Relaxed crystal structures

Hg2OCl (C2/c), relaxed in PBE:
{"group": "C2/c", "cell": {"a": 12.302, "b": 6.073, "c": 9.761, "beta": 105.94}, "sites": [["Hg", "4c", 0.25, 0.25, 0], ["Hg", "4e", 0, 0.5924, 0.25], ["Hg", "8f", 0.0513, 0.1914, 0.395], ["O", "8f", 0.0811, 0.1764, 0.9384], ["Cl", "8f", 0.1882, 0.2979, 0.6391]]}

Cs2RuO2Cl4 (I4/mmm), relaxed in PBE:
{"group": "I4/mmm", "cell": {"a": 7.551, "c": 9.958}, "sites": [["Cs", "4d", 0, 0.5, 0.25], ["Ru", "2a", 0, 0, 0], ["O", "4e", 0, 0, 0.1731], ["Cl", "8h", 0.2276, 0.2276, 0]]}

Pd2OCl2 (I41/amd), relaxed in PBE:
{"group": "I4_1/amd", "origin": 2, "cell": {"a": 6.457, "c": 10.018}, "sites": [["Pd", "8c", 0, 0, 0], ["O", "4a", 0, 0.75, 0.125], ["Cl", "8e", 0, 0.25, 0.1696]]}

TaOCl2 (C2/m), relaxed in PBE:
{"group": "C2/m", "cell": {"a": 15.404, "b": 3.866, "c": 6.712, "beta": 105.66}, "sites": [["Ta", "4i", 0, 0, 0.2185], ["O", "4i", 0.4999, 0, 0.7704], ["Cl", "4i", 0.1138, 0, 0.5706], ["Cl", "4i", 0.1324, 0, 0.082]]}

NbOCl2 (C2/m), relaxed in PBE:
{"group": "C2/m", "cell": {"a": 15.35, "b": 3.86, "c": 6.772, "beta": 105.96}, "sites": [["Nb", "4i", 0, 0, 0.219], ["O", "4i", 0.4999, 0, 0.7718], ["Cl", "4i", 0.1142, 0, 0.5713], ["Cl", "4i", 0.1323, 0, 0.0824]]}

K3OCl (Pnma), relaxed in PBE:
{"group": "Pnma", "cell": {"a": 7.419, "b": 10.351, "c": 7.273}, "sites": [["O", "4b", 0, 0, 0.5], ["Cl", "4c", 0.0435, 0.25, 0.9898], ["K", "4c", 0.4741, 0.25, 0.0743], ["K", "8d", 0.2905, 0.039, 0.7086]]}

Ba2PdO2Cl2 (I4/mmm), relaxed in PBE:
{"group": "I4/mmm", "cell": {"a": 4.19, "c": 16.986}, "sites": [["Pd", "2a", 0, 0, 0], ["O", "4c", 0, 0.5, 0], ["Ba", "4e", 0, 0, 0.3893], ["Cl", "4e", 0, 0, 0.1864]]}

WOCl3 (P42nm), relaxed in PBE:
{"group": "P4_2nm", "cell": {"a": 12.044, "c": 3.841}, "sites": [["W", "4c", 0.0883, 0.0883, 0.035], ["O", "4c", 0.082, 0.082, 0.4992], ["Cl", "4c", 0.3873, 0.3873, 0.4895], ["Cl", "8d", 0.2796, 0.0919, 0.9875]]}

Cs3OCl (Pnma), relaxed in PBE:
{"group": "Pnma", "cell": {"a": 9.884, "b": 4.489, "c": 16.564}, "sites": [["Cl", "4c", 0.437, 0.25, 0.6737], ["O", "4c", 0.1653, 0.25, 0.4406], ["Cs", "4c", 0.1733, 0.25, 0.0021], ["Cs", "4c", 0.2769, 0.25, 0.2922], ["Cs", "4c", 0.0227, 0.25, 0.5973]]}

OsOCl4 (I4), relaxed in PBE:
{"group": "I4", "cell": {"a": 7.718, "c": 6.88}, "sites": [["Os", "2a", 0, 0, 0.132], ["O", "2a", 0, 0, 0.3736], ["Cl", "8c", 0.2722, 0.0653, 0.0299]]}
